Relaxed surfaces of LuGeSe3 (R-3)

Miller indices refer to the conventional cell with roughly a = 6.7 Å, c = 19.4 Å. A slab's termination, or an adsorbate's site, needn't be the most stable one. Unless it was free, the lattice is the bulk crystal's, which may come from another functional.

A (0001) slab (4 Ge, 4 Lu and 12 Se atoms), relaxed in r2SCAN+rVV10:
20
Lattice="6.7199 0 0 -3.36 5.8196 0 0 0 25.4901" pbc="T T F"
Se 2.29 0.003 7.609
Se 5.572 1.982 7.609
Se 2.217 3.835 7.609
Ge 0 0 8.211
Lu 3.36 1.94 9.379
Lu 0 3.88 9.369
Ge 0 0 10.567
Se 1.147 1.992 11.147
Se -2.208 3.831 11.147
Se 1.061 5.817 11.147
Se 2.208 0.049 14.343
Se 5.573 1.888 14.343
Se 2.299 3.883 14.343
Ge 0 3.88 14.923
Lu 0 0 16.122
Lu 3.36 1.94 16.111
Ge 0 3.88 17.279
Se 4.503 0.045 17.881
Se 1.148 1.898 17.881
Se 4.43 3.877 17.881
